Relaxed structures from a DFT study of Pb on B's site in free-standing monolayer h-BN

They can include metastable forms and reference structures, such as a clean host or a free molecule. Learned potentials proposed many of the starting structures, and made any amorphous part.

A slab (B80N81Pb, charge +2, net moment 3 μB), relaxed in r2SCAN+rVV10:
162
Lattice="22.4948 0 0 -11.2474 19.4811 0 0 0 16" pbc="T T F"
B 9.999 0.001 6.739
B 12.497 0.001 6.741
N 9.998 1.444 6.738
N 12.498 1.444 6.74
B 11.248 2.165 6.731
N 11.248 3.608 6.725
B 9.999 4.33 6.728
B 12.497 4.33 6.729
N 9.998 5.772 6.721
N 12.498 5.772 6.721
B 8.749 6.494 6.729
B 11.248 6.494 6.718
B 13.747 6.494 6.729
N 6.249 7.936 6.741
N 8.749 7.937 6.727
N 11.248 7.937 6.722
N 13.747 7.937 6.726
N 16.247 7.936 6.739
B -4.999 8.658 6.739
B 5 8.658 6.742
B 7.499 8.658 6.734
B 9.998 8.658 6.731
B 12.498 8.658 6.73
B 14.997 8.658 6.731
N -4.999 10.101 6.728
N -2.499 10.1 6.723
N 0.001 10.1 6.724
N 2.5 10.1 6.726
N 5 10.101 6.732
N 7.5 10.101 6.744
N 14.997 10.101 6.74
B -6.248 10.822 6.74
B -3.749 10.823 6.722
B -1.249 10.822 6.715
B 1.25 10.822 6.717
B 3.75 10.823 6.726
B 6.25 10.822 6.744
N -3.749 12.266 6.723
N -1.249 12.266 6.706
N 1.251 12.266 6.708
N 3.751 12.266 6.728
B -2.499 12.988 6.715
B 0.001 12.987 6.705
B 2.501 12.988 6.719
N -2.5 14.431 6.723
N 0.001 14.431 6.707
N 2.501 14.431 6.727
B -1.25 15.152 6.716
B 1.251 15.152 6.718
N -1.25 16.596 6.724
N 1.251 16.596 6.726
B 0.001 17.317 6.724
N 0.001 18.76 6.729
B 7.502 0.002 6.806
B 14.994 0.002 6.81
N 7.498 1.444 6.805
N 14.998 1.444 6.809
B 8.749 2.166 6.761
B 13.747 2.166 6.764
N 6.25 3.608 6.83
N 8.749 3.608 6.75
N 13.747 3.608 6.752
N 16.246 3.608 6.833
B 7.501 4.33 6.773
B 14.995 4.33 6.775
N 5 5.771 6.807
N 7.499 5.772 6.751
N 14.997 5.772 6.752
N 17.496 5.771 6.808
B -3.752 6.496 6.808
B -1.252 6.495 6.843
B 1.253 6.495 6.843
B 3.753 6.496 6.808
B 6.25 6.494 6.763
B 16.246 6.494 6.763
N -3.749 7.936 6.76
N -1.249 7.935 6.778
N 1.251 7.935 6.779
N 3.75 7.936 6.762
B -2.5 8.658 6.751
B 0.001 8.658 6.758
B 2.501 8.658 6.753
N 9.999 10.101 6.755
N 12.497 10.101 6.754
B 8.749 10.822 6.767
B 11.248 10.821 6.778
B 13.747 10.822 6.765
N -6.249 12.266 6.76
N 6.25 12.266 6.766
N 8.75 12.266 6.813
N 11.248 12.264 6.836
N 13.746 12.266 6.81
B -7.498 12.984 6.809
B -4.999 12.987 6.751
B 5 12.987 6.757
B 7.499 12.983 6.814
N -5 14.431 6.778
N 5.002 14.431 6.784
B -6.248 15.149 6.843
B 6.249 15.149 6.848
B -3.749 15.152 6.757
B 3.75 15.152 6.763
N -3.75 16.596 6.777
N 3.752 16.596 6.783
B -4.996 17.318 6.842
B -2.499 17.318 6.751
B 2.5 17.317 6.755
B 4.997 17.318 6.847
N -2.499 18.76 6.759
N 2.5 18.76 6.763
B 6.253 2.168 6.86
B 16.243 2.168 6.863
B 5.004 4.331 6.861
B 17.492 4.331 6.862
N -2.501 5.773 6.865
N 0.001 5.771 6.893
N 2.502 5.773 6.865
B 9.999 12.982 6.867
B 12.497 12.982 6.865
N -7.498 14.428 6.866
N 7.499 14.428 6.871
N -6.25 16.596 6.893
N 6.251 16.596 6.897
N -4.996 18.761 6.863
N 4.997 18.761 6.868
B 5.013 0.005 6.961
B 17.483 0.005 6.965
N 5.001 1.446 6.958
N 17.495 1.446 6.961
B 3.758 2.169 7.04
B 18.738 2.169 7.043
N 3.753 3.608 6.959
N 18.743 3.608 6.96
B 0.001 4.341 7.02
B 2.511 4.338 6.962
B 19.985 4.338 6.963
N 10 14.428 6.965
N 12.496 14.428 6.963
B 8.746 15.138 6.968
B 11.248 15.142 7.046
B 13.75 15.138 6.965
B -7.488 17.311 7.02
B 7.489 17.311 7.024
N -1.256 3.618 7.074
N 1.257 3.618 7.073
N -8.742 16.584 7.075
N 8.743 16.584 7.078
N -7.485 18.76 7.072
N 7.486 18.76 7.076
N 2.506 1.447 7.228
N 19.99 1.447 7.23
N 11.248 16.588 7.233
B 2.536 0.003 7.282
B 19.96 0.003 7.285
B -1.269 2.194 7.283
B 1.27 2.194 7.282
B 9.983 17.284 7.286
B 12.513 17.284 7.285
N 0.001 1.596 7.64
N -9.864 18.684 7.641
N 9.865 18.683 7.643
Pb 0.002 0.001 9.295

A slab (B80N81Pb, charge +2, net moment 1 μB), relaxed in r2SCAN+rVV10:
162
Lattice="22.4948 0 0 -11.2474 19.4811 0 0 0 16" pbc="T T F"
B 9.998 0.001 6.748
B 12.497 0.001 6.748
N 12.498 1.444 6.75
B 11.248 2.165 6.744
N 11.248 3.608 6.741
B 9.998 4.329 6.745
B 12.497 4.33 6.744
N 9.998 5.772 6.738
N 12.497 5.772 6.738
B 8.749 6.494 6.745
B 11.248 6.494 6.734
B 13.747 6.494 6.744
N 8.748 7.936 6.739
N 11.248 7.936 6.735
N 13.747 7.936 6.739
B 7.499 8.658 6.743
B 9.998 8.658 6.74
B 12.497 8.658 6.74
B 14.996 8.658 6.743
N -4.999 10.101 6.74
N -2.499 10.1 6.74
N 0 10.1 6.741
N 2.5 10.1 6.74
N 5 10.101 6.74
N 7.499 10.101 6.747
N 14.996 10.101 6.747
B -6.249 10.822 6.747
B -3.749 10.823 6.736
B -1.25 10.822 6.732
B 1.25 10.822 6.732
B 3.75 10.823 6.736
B 6.249 10.822 6.747
N -3.75 12.266 6.734
N -1.25 12.266 6.721
N 1.25 12.266 6.721
N 3.75 12.266 6.734
B -2.5 12.987 6.727
B 0 12.987 6.718
B 2.5 12.987 6.726
N -2.501 14.431 6.732
N 0 14.431 6.718
N 2.501 14.431 6.731
B -1.25 15.152 6.725
B 1.25 15.152 6.725
N -1.25 16.596 6.732
N 1.251 16.596 6.732
B 0 17.317 6.731
N 0 18.76 6.737
B 7.502 0.002 6.81
B 14.994 0.002 6.808
N 7.498 1.444 6.813
N 9.998 1.444 6.751
N 14.997 1.444 6.81
B 8.749 2.166 6.773
B 13.746 2.166 6.772
N 6.25 3.608 6.839
N 8.748 3.608 6.766
N 13.747 3.608 6.764
N 16.246 3.608 6.837
B 7.5 4.33 6.787
B 14.995 4.33 6.785
N 5 5.771 6.819
N 7.499 5.772 6.767
N 14.996 5.772 6.765
N 17.495 5.771 6.817
B -3.752 6.496 6.818
B 3.753 6.496 6.82
B 6.25 6.494 6.776
B 16.245 6.494 6.775
N -3.75 7.936 6.774
N -1.25 7.935 6.792
N 1.25 7.935 6.793
N 3.75 7.936 6.775
N 6.249 7.936 6.754
N 16.246 7.936 6.753
B -5 8.658 6.753
B -2.5 8.658 6.767
B 0 8.658 6.774
B 2.501 8.658 6.767
B 5 8.658 6.753
N 9.998 10.101 6.757
N 12.497 10.101 6.757
B 8.749 10.821 6.765
B 11.248 10.821 6.775
B 13.747 10.821 6.765
N -6.249 12.265 6.762
N 6.25 12.265 6.762
N 8.749 12.266 6.802
N 11.248 12.264 6.824
N 13.746 12.266 6.803
B -7.498 12.983 6.803
B -4.999 12.987 6.755
B 5 12.987 6.755
B 7.499 12.983 6.802
N -5.001 14.431 6.777
N 5.001 14.431 6.776
B -6.248 15.149 6.834
B 6.249 15.149 6.833
B -3.749 15.152 6.76
B 3.75 15.152 6.759
N -3.751 16.596 6.778
N 3.751 16.596 6.777
B -4.996 17.318 6.837
B -2.499 17.318 6.757
B 2.499 17.317 6.755
B 4.996 17.318 6.835
N -2.499 18.76 6.766
N 2.5 18.76 6.764
B 6.252 2.168 6.865
B 16.243 2.168 6.862
B 5.004 4.331 6.869
B 17.492 4.331 6.867
N -2.501 5.773 6.872
N 0 5.77 6.9
N 2.502 5.773 6.873
B -1.252 6.496 6.852
B 1.253 6.496 6.853
B 9.999 12.982 6.852
B 12.497 12.982 6.852
N -7.498 14.428 6.854
N 7.499 14.428 6.853
N 9.999 14.428 6.944
N 12.496 14.428 6.945
B 8.746 15.138 6.946
B 13.749 15.138 6.947
N -6.25 16.596 6.882
N 6.251 16.596 6.88
N -4.997 18.761 6.86
N 4.997 18.761 6.857
B 5.012 0.005 6.955
B 17.483 0.005 6.952
N 5 1.445 6.957
N 17.495 1.445 6.954
B 3.757 2.169 7.04
B 18.738 2.169 7.038
N 3.752 3.607 6.962
N 18.743 3.607 6.96
B 0 4.34 7.022
B 2.511 4.338 6.966
B 19.985 4.338 6.965
B 11.248 15.143 7.026
B -7.489 17.311 7.006
B 7.489 17.311 7.004
N -1.256 3.618 7.072
N 1.257 3.618 7.073
N -8.742 16.584 7.056
N 8.743 16.584 7.054
N -7.486 18.76 7.06
N 7.487 18.76 7.057
N 2.505 1.446 7.225
N 19.99 1.446 7.224
N 11.248 16.588 7.214
B 2.534 0.002 7.272
B 19.961 0.002 7.27
B 1.27 2.194 7.28
B 21.226 2.194 7.28
B 9.983 17.284 7.266
B 12.513 17.284 7.268
N 0 1.596 7.638
N -9.866 18.682 7.627
N 9.866 18.682 7.624
Pb 11.246 19.474 9.282

A slab (B80N81Pb, charge +2, net moment 1 μB), relaxed in r2SCAN+rVV10:
162
Lattice="22.4948 0 0 -11.2474 19.4811 0 0 0 16" pbc="T T F"
B 9.998 0.001 6.726
B 12.497 0.001 6.721
N 9.997 1.443 6.723
N 12.498 1.444 6.719
B 11.248 2.165 6.711
B 13.746 2.165 6.745
N 8.748 3.608 6.736
N 11.248 3.608 6.701
N 13.747 3.608 6.733
B 9.998 4.329 6.707
B 12.497 4.329 6.706
N 7.499 5.772 6.74
N 9.998 5.772 6.697
N 12.497 5.772 6.698
N 14.997 5.772 6.742
B 8.748 6.494 6.711
B 11.248 6.494 6.694
B 13.747 6.494 6.714
N 6.249 7.936 6.732
N 8.748 7.936 6.708
N 11.248 7.937 6.701
N 13.747 7.937 6.714
N 16.246 7.936 6.74
B -5 8.658 6.745
B 5 8.658 6.736
B 7.499 8.658 6.719
B 9.998 8.658 6.712
B 12.497 8.658 6.715
B 14.996 8.658 6.728
N -4.999 10.101 6.733
N -2.499 10.1 6.729
N 0 10.1 6.724
N 2.5 10.1 6.721
N 5 10.101 6.721
N 7.499 10.101 6.728
N 9.998 10.101 6.739
N 12.497 10.101 6.744
N 14.996 10.101 6.739
B -6.249 10.822 6.743
B -3.749 10.823 6.727
B -1.25 10.822 6.716
B 1.25 10.822 6.711
B 3.75 10.822 6.715
B 6.249 10.822 6.729
N -3.75 12.266 6.726
N -1.25 12.266 6.701
N 1.25 12.266 6.695
N 3.75 12.266 6.712
N 6.25 12.266 6.749
B -2.5 12.987 6.713
B 0 12.987 6.694
B 2.5 12.987 6.702
B 5 12.987 6.739
N -2.501 14.431 6.719
N 0 14.431 6.693
N 2.501 14.431 6.707
B -1.25 15.152 6.706
B 1.25 15.152 6.7
B 3.75 15.152 6.741
N -1.25 16.596 6.714
N 1.251 16.596 6.707
B -2.499 17.317 6.746
B 0 17.317 6.708
B 2.5 17.318 6.734
N 0 18.76 6.712
N 2.5 18.76 6.743
B 7.502 0.002 6.807
B 14.994 0.002 6.793
N 7.498 1.444 6.804
N 14.998 1.444 6.794
B 8.749 2.165 6.751
N 6.25 3.608 6.832
N 16.246 3.608 6.827
B 7.5 4.33 6.765
B 14.995 4.33 6.763
N 5 5.771 6.811
N 17.495 5.771 6.813
B -3.752 6.496 6.819
B 3.753 6.495 6.816
B 6.25 6.494 6.757
B 16.245 6.494 6.762
N -3.75 7.936 6.77
N -1.25 7.934 6.79
N 1.25 7.934 6.787
N 3.75 7.936 6.764
B -2.5 8.658 6.761
B 0 8.658 6.765
B 2.501 8.658 6.755
B 8.749 10.822 6.752
B 11.248 10.821 6.766
B 13.747 10.821 6.761
N -6.249 12.265 6.766
N 8.75 12.266 6.799
N 11.248 12.265 6.828
N 13.746 12.266 6.81
B -7.498 12.983 6.813
B -4.999 12.987 6.755
B 7.499 12.984 6.798
N -5.001 14.431 6.781
N 5.002 14.432 6.763
B -6.248 15.149 6.849
B 6.249 15.149 6.829
B -3.75 15.152 6.757
N -3.751 16.596 6.777
N 3.752 16.597 6.76
B -4.996 17.318 6.847
B 4.997 17.318 6.828
N -2.5 18.76 6.754
B 6.252 2.167 6.865
B 16.243 2.168 6.855
B 5.003 4.331 6.869
B 17.492 4.331 6.866
N -2.502 5.773 6.88
N 0 5.771 6.911
N 2.502 5.773 6.879
B -1.252 6.495 6.858
B 1.253 6.495 6.857
B 9.999 12.983 6.857
B 12.496 12.982 6.864
N -7.498 14.428 6.872
N 7.499 14.428 6.854
N -6.25 16.596 6.901
N 6.251 16.596 6.881
N -4.997 18.761 6.87
N 4.998 18.761 6.852
B 5.013 0.005 6.974
B 17.483 0.005 6.958
N 5 1.445 6.972
N 17.495 1.445 6.96
N 3.752 3.608 6.976
N 18.743 3.608 6.971
B 0 4.341 7.041
B 2.511 4.338 6.981
B 19.984 4.338 6.978
N 9.999 14.428 6.96
N 12.496 14.428 6.967
B 8.746 15.138 6.958
B 11.247 15.143 7.049
B 13.749 15.137 6.972
B -7.488 17.311 7.032
B 7.489 17.311 7.015
B 3.757 2.169 7.061
B 18.738 2.169 7.052
N -1.257 3.619 7.093
N 1.257 3.619 7.095
N -8.742 16.583 7.086
N 8.742 16.583 7.071
N -7.485 18.76 7.088
N 7.486 18.76 7.072
N 19.989 1.446 7.246
N 11.247 16.588 7.243
B 2.536 0.002 7.303
B 19.959 0.002 7.292
N 2.506 1.446 7.254
B 1.269 2.195 7.307
B 21.225 2.194 7.303
B 9.981 17.284 7.291
B 12.513 17.283 7.298
N -0.001 1.597 7.663
N -9.863 18.681 7.659
N 9.862 18.681 7.652
Pb 11.242 19.475 9.307

A slab (B80N81Pb, charge +1, net moment 2 μB), relaxed in r2SCAN+rVV10:
162
Lattice="22.4948 0 0 -11.2474 19.4811 0 0 0 16" pbc="T T F"
N 13.747 7.936 6.749
B 14.995 8.657 6.75
N -5 10.101 6.739
N -2.5 10.1 6.735
N 0 10.099 6.74
B -3.75 10.822 6.734
B -1.25 10.822 6.73
B 1.25 10.822 6.738
N -3.75 12.266 6.735
N -1.25 12.265 6.723
N 1.25 12.265 6.73
B -2.5 12.987 6.73
B 0 12.987 6.725
B 2.5 12.987 6.743
N -2.501 14.431 6.74
N 0 14.431 6.729
B -1.25 15.153 6.737
B 1.25 15.152 6.742
N -1.25 16.596 6.748
B 7.503 0.002 6.833
B 9.999 0.002 6.771
B 12.496 0.002 6.77
B 14.992 0.002 6.829
N 7.498 1.444 6.838
N 9.998 1.444 6.774
N 12.498 1.444 6.771
N 14.997 1.444 6.828
B 8.75 2.167 6.798
B 11.248 2.166 6.766
B 13.745 2.166 6.79
N 8.748 3.608 6.791
N 11.248 3.608 6.762
N 13.747 3.608 6.779
N 16.246 3.608 6.846
B 7.502 4.331 6.813
B 9.999 4.33 6.768
B 12.496 4.33 6.761
B 14.994 4.331 6.796
N 5 5.771 6.84
N 7.499 5.772 6.792
N 9.998 5.772 6.76
N 12.497 5.772 6.753
N 14.996 5.772 6.772
N 17.495 5.771 6.816
B -1.253 6.496 6.846
B 3.754 6.497 6.835
B 6.252 6.494 6.8
B 8.75 6.494 6.769
B 11.248 6.494 6.752
B 13.746 6.494 6.755
B 16.244 6.494 6.777
B 18.741 6.496 6.814
N -3.75 7.936 6.768
N -1.25 7.934 6.785
N 1.25 7.934 6.794
N 3.75 7.936 6.789
N 6.25 7.936 6.777
N 8.749 7.936 6.764
N 11.248 7.936 6.754
N 16.246 7.936 6.754
B -5.001 8.658 6.75
B -2.501 8.658 6.76
B 0 8.658 6.771
B 2.501 8.658 6.776
B 5.001 8.658 6.774
B 7.5 8.657 6.77
B 9.998 8.657 6.765
B 12.497 8.657 6.757
N 2.5 10.1 6.75
N 5 10.101 6.762
N 7.499 10.101 6.776
N 9.998 10.101 6.784
N 12.497 10.101 6.776
N 14.996 10.101 6.755
B -6.249 10.821 6.752
B 3.75 10.822 6.753
B 6.25 10.821 6.774
B 8.749 10.82 6.795
B 11.248 10.819 6.801
B 13.746 10.82 6.781
N -6.25 12.265 6.77
N 3.751 12.266 6.754
N 6.25 12.265 6.791
N 8.75 12.265 6.834
N 13.745 12.266 6.82
B -4.999 12.986 6.761
B 4.999 12.985 6.781
B 7.498 12.982 6.834
B 14.997 12.982 6.817
N -5.001 14.431 6.786
N 2.501 14.431 6.751
N 5.001 14.431 6.803
B -6.248 15.148 6.847
B -3.749 15.152 6.771
B 3.749 15.152 6.783
N -3.751 16.597 6.793
N 1.251 16.596 6.752
N 3.751 16.596 6.801
B -2.498 17.318 6.774
B 0 17.317 6.751
B 2.498 17.318 6.778
N -2.499 18.761 6.787
N 0 18.76 6.759
N 2.5 18.761 6.787
B 6.254 2.168 6.892
B 16.241 2.168 6.877
N 6.25 3.608 6.866
B 5.005 4.331 6.892
B 17.491 4.331 6.871
N -2.502 5.773 6.865
N 0 5.77 6.896
N 2.502 5.773 6.881
B 1.253 6.496 6.854
N 11.248 12.265 6.853
B 9.999 12.981 6.883
B 12.496 12.981 6.876
N -7.499 14.428 6.868
N 7.499 14.427 6.883
B 6.248 15.147 6.861
N -6.25 16.596 6.898
N 6.251 16.596 6.905
B -4.995 17.318 6.854
B 4.995 17.318 6.858
N -4.997 18.761 6.881
N 4.997 18.761 6.878
B 5.014 0.005 6.978
B 17.481 0.005 6.971
N 5 1.445 6.985
N 17.495 1.445 6.971
N 3.752 3.607 6.985
N 18.743 3.607 6.966
B 0 4.341 7.022
B 2.511 4.339 6.978
B 19.984 4.339 6.963
N 9.999 14.428 6.977
N 12.496 14.428 6.972
B 8.745 15.136 6.975
B 13.75 15.137 6.967
B -7.488 17.31 7.024
B 7.488 17.31 7.026
B 3.757 2.169 7.069
B 18.738 2.169 7.054
N -1.257 3.618 7.071
N 1.257 3.618 7.078
B 11.248 15.143 7.059
N -8.742 16.583 7.074
N 8.742 16.583 7.078
N -7.485 18.76 7.079
N 7.485 18.76 7.075
N 19.99 1.446 7.247
B 2.537 0 7.302
B 19.958 0.001 7.296
N 2.505 1.446 7.258
B -1.269 2.197 7.295
B 1.268 2.196 7.301
N 11.248 16.588 7.252
B -9.979 17.284 7.299
B 9.98 17.284 7.298
N -0.001 1.602 7.656
N -9.861 18.68 7.658
N 9.86 18.68 7.655
Pb -0.001 0 9.277

A slab (B80N81Pb, net moment 1 μB), relaxed in r2SCAN+rVV10:
162
Lattice="22.4948 0 0 -11.2474 19.4811 0 0 0 16" pbc="T T F"
B 10 0 6.729
B 12.499 0 6.746
N 10.002 1.444 6.739
N 3.75 7.938 6.749
N 6.251 7.939 6.746
B 5.001 8.66 6.736
N 2.497 10.099 6.721
N 4.999 10.102 6.725
B 1.247 10.82 6.726
B 3.748 10.822 6.713
N -1.254 12.263 6.748
N 1.246 12.263 6.705
N 3.747 12.264 6.705
B -0.004 12.985 6.716
B 2.497 12.985 6.698
B 4.997 12.986 6.736
N -0.004 14.428 6.703
N 2.496 14.428 6.695
B -1.254 15.151 6.722
B 1.247 15.15 6.696
B 3.747 15.15 6.726
N -1.253 16.594 6.715
N 1.247 16.594 6.7
N 3.746 16.593 6.748
B -2.502 17.316 6.745
B -0.002 17.316 6.707
B 2.498 17.315 6.731
N -2.498 18.76 6.742
N 0.001 18.759 6.717
B 7.503 0.002 6.786
N 7.503 1.445 6.782
N 12.501 1.443 6.773
B 6.256 2.169 6.836
B 8.753 2.167 6.756
B 11.252 2.165 6.761
B 13.752 2.163 6.836
N 6.255 3.611 6.809
N 8.753 3.61 6.76
N 11.252 3.609 6.782
B 5.007 4.333 6.838
B 7.504 4.332 6.772
B 10.003 4.331 6.773
B 12.502 4.329 6.828
N 5.003 5.775 6.787
N 7.503 5.775 6.762
N 10.002 5.774 6.787
N 12.501 5.773 6.847
B 3.753 6.497 6.792
B 6.253 6.497 6.761
B 8.753 6.497 6.775
B 11.251 6.496 6.825
N 1.248 7.932 6.796
N 8.751 7.94 6.787
N 11.25 7.939 6.849
B -0.002 8.654 6.803
B 2.498 8.656 6.752
B 7.501 8.662 6.768
B 10 8.662 6.832
N -2.502 10.098 6.823
N -0.003 10.097 6.761
N 7.5 10.104 6.781
B -3.752 10.821 6.843
B -1.253 10.82 6.776
B 6.249 10.824 6.754
B 8.749 10.828 6.843
N -3.753 12.265 6.822
N 6.248 12.266 6.766
B -2.504 12.986 6.774
B 7.497 12.988 6.843
N -2.505 14.43 6.757
N 4.996 14.428 6.751
B 6.245 15.15 6.837
B -3.754 15.152 6.799
N -3.754 16.596 6.79
B 4.995 17.314 6.835
N -4.993 18.761 6.848
N 2.499 18.759 6.759
B 3.749 19.479 6.836
B 5.014 0.006 6.948
N 5.009 1.449 6.934
N 15 1.441 6.881
N 3.759 3.613 6.936
N 13.751 3.607 6.862
B 15 4.326 6.922
N 0 5.766 6.936
N 2.504 5.776 6.853
N 14.999 5.77 6.921
B -1.251 6.488 6.927
B 1.25 6.491 6.859
B 13.75 6.493 6.888
B 16.249 6.49 6.942
N -3.749 7.932 6.909
N -1.251 7.931 6.859
N 13.748 7.937 6.9
N 16.247 7.934 6.924
B -4.999 8.656 6.906
B -2.501 8.654 6.864
B 12.499 8.661 6.89
B 14.997 8.658 6.916
N -5.001 10.1 6.884
N 9.999 10.105 6.868
N 12.497 10.104 6.924
N 14.995 10.103 6.924
B -6.25 10.824 6.906
B 11.247 10.827 6.927
B 13.745 10.827 6.944
N -6.252 12.268 6.909
N 8.748 12.27 6.888
B -5.003 12.988 6.862
N -5.004 14.432 6.856
N 7.494 14.427 6.885
B -6.254 15.153 6.924
N -6.254 16.598 6.932
N 6.24 16.589 6.893
B -5.001 17.318 6.854
N 4.994 18.757 6.881
B 3.763 2.172 7.026
B 16.251 2.159 6.986
N 16.249 3.603 6.989
B 2.513 4.339 6.951
B 17.5 4.32 7.03
N -2.499 5.765 6.99
N 17.499 5.765 6.981
B 18.746 6.488 6.961
N 11.245 12.27 6.994
N 13.742 12.271 6.983
B 9.995 12.994 6.992
B 12.491 12.995 7.033
B 14.992 12.99 6.961
N -7.504 14.434 6.989
B 8.738 15.149 7.037
B 6.241 19.473 7.033
N 17.496 1.437 7.096
N 1.267 3.625 7.08
N 18.749 3.596 7.124
B 0.001 4.327 7.06
B 19.993 4.322 7.091
N 9.993 14.433 7.1
N 12.488 14.439 7.127
B 13.74 15.153 7.091
B -7.5 17.318 7.058
B 7.482 17.307 7.072
N -7.475 18.765 7.078
N 2.524 1.457 7.228
B 18.751 2.148 7.225
N -1.251 3.602 7.154
B 11.236 15.165 7.229
N -8.753 16.596 7.154
N 8.725 16.577 7.157
N 7.472 18.748 7.155
B 2.543 0.008 7.302
B 1.279 2.198 7.302
B 21.238 2.163 7.401
B 12.493 17.311 7.402
N 19.989 1.425 7.46
N 11.229 16.599 7.463
B 9.927 17.3 7.544
B 8.699 19.428 7.542
N 0.039 1.586 7.652
N -9.854 18.722 7.653
N 9.795 18.643 7.974
Pb 0.053 0.03 9.305

A slab (B80N81Pb, charge +1, net moment 2 μB), relaxed in HSE06:
162
Lattice="22.4557 0 0 -11.2278 19.4472 0 0 0 16" pbc="T T F"
B 9.98 0.003 6.742
B 12.473 0.003 6.74
N 9.978 1.442 6.741
N 12.474 1.442 6.737
B 11.226 2.163 6.733
N 11.226 3.603 6.729
N 13.721 3.603 6.747
B 9.98 4.324 6.738
B 12.473 4.324 6.731
N 9.979 5.763 6.735
N 12.474 5.763 6.726
N 14.968 5.763 6.749
B 8.733 6.484 6.748
B 11.226 6.483 6.729
B 13.72 6.484 6.732
N 8.732 7.924 6.748
N 11.226 7.924 6.735
N 13.721 7.924 6.732
N 16.216 7.923 6.743
B 9.979 8.642 6.748
B 12.473 8.643 6.74
B 14.967 8.643 6.737
B 17.462 8.644 6.747
N -4.993 10.084 6.738
N -2.497 10.083 6.743
N 14.968 10.084 6.746
B -3.745 10.805 6.737
B -1.25 10.805 6.739
B 1.246 10.805 6.747
B 16.215 10.803 6.747
N -3.746 12.246 6.737
N -1.25 12.245 6.728
N 1.246 12.245 6.735
B -2.497 12.966 6.732
B -0.002 12.966 6.728
B 2.494 12.965 6.745
N -2.499 14.407 6.736
N -0.002 14.407 6.726
N 2.495 14.407 6.748
B -1.249 15.127 6.73
B 1.246 15.127 6.735
N -1.25 16.568 6.733
N 1.247 16.568 6.737
B -0.002 17.288 6.731
N -0.002 18.729 6.732
B 7.488 0.004 6.807
B 14.964 0.003 6.802
N 7.483 1.443 6.808
N 14.97 1.443 6.797
B 8.733 2.164 6.766
B 13.719 2.164 6.757
B 16.211 2.166 6.846
N 6.237 3.603 6.838
N 8.731 3.603 6.76
N 16.216 3.603 6.817
B 7.487 4.325 6.786
B 14.966 4.324 6.767
B 17.458 4.325 6.847
N 4.99 5.762 6.826
N 7.484 5.763 6.77
N 17.463 5.762 6.801
B 3.746 6.487 6.829
B 6.239 6.484 6.785
B 16.214 6.484 6.761
B 18.707 6.486 6.808
N -3.745 7.923 6.768
N -1.249 7.921 6.795
N 1.246 7.921 6.804
N 3.742 7.923 6.789
N 6.237 7.923 6.767
B -2.498 8.645 6.767
B -0.001 8.645 6.782
B 2.495 8.645 6.782
B 4.991 8.644 6.77
B 7.485 8.643 6.758
N -0.002 10.083 6.752
N 2.494 10.083 6.757
N 4.989 10.084 6.761
N 7.485 10.084 6.766
N 9.979 10.084 6.77
N 12.473 10.084 6.762
B 3.742 10.804 6.756
B 6.237 10.803 6.769
B 8.732 10.802 6.784
B 11.226 10.801 6.787
B 13.72 10.802 6.769
N -6.241 12.245 6.766
N 3.742 12.245 6.756
N 6.237 12.245 6.788
N 8.733 12.245 6.825
N 11.226 12.244 6.839
N 13.72 12.245 6.81
B -4.992 12.964 6.76
B 4.989 12.964 6.78
B 7.483 12.959 6.828
B 14.969 12.96 6.81
N -4.995 14.408 6.783
N 4.991 14.407 6.801
B -6.238 15.123 6.844
B -3.744 15.127 6.765
B 3.741 15.126 6.778
N -3.747 16.569 6.781
N 3.743 16.569 6.79
B -4.988 17.288 6.842
B -2.496 17.289 6.756
B 2.492 17.288 6.761
B 4.984 17.288 6.848
N -2.497 18.729 6.762
N 2.494 18.729 6.761
B 17.449 0.006 6.948
N 17.463 1.444 6.938
B 6.242 2.166 6.861
N 18.709 3.602 6.94
B 4.995 4.326 6.871
N -2.499 5.763 6.864
N -0.001 5.761 6.904
N 2.496 5.764 6.881
B -1.252 6.487 6.852
B 1.249 6.487 6.861
B 9.979 12.958 6.871
B 12.473 12.959 6.863
N -7.488 14.404 6.864
N 7.484 14.403 6.879
B 6.235 15.122 6.859
N -6.242 16.569 6.892
N 6.238 16.568 6.901
N -4.991 18.73 6.862
N 4.987 18.73 6.86
B 5.003 0.006 6.956
N 4.99 1.444 6.954
B 3.752 2.168 7.034
B 18.701 2.167 7.015
N 3.744 3.602 6.961
B -0.001 4.335 7.02
B 2.506 4.334 6.968
B 19.947 4.333 6.951
N 9.98 14.404 6.961
N 12.472 14.404 6.954
B 8.728 15.11 6.967
B 11.226 15.114 7.034
B 13.724 15.111 6.957
B -7.476 17.281 7.015
B 7.473 17.281 7.018
N -1.256 3.611 7.062
N 1.253 3.612 7.073
N -8.73 16.557 7.068
N 8.726 16.556 7.072
N -7.476 18.729 7.068
N 7.473 18.729 7.061
N 2.499 1.444 7.214
N 19.954 1.444 7.197
N 11.226 16.561 7.213
B 2.532 0.006 7.271
B 19.921 0.006 7.257
B 1.27 2.193 7.269
B 21.183 2.192 7.258
B 9.963 17.251 7.267
B 12.489 17.251 7.27
N -0.002 1.589 7.622
N -9.853 18.654 7.635
N 9.851 18.655 7.621
Pb 22.444 0.006 9.274
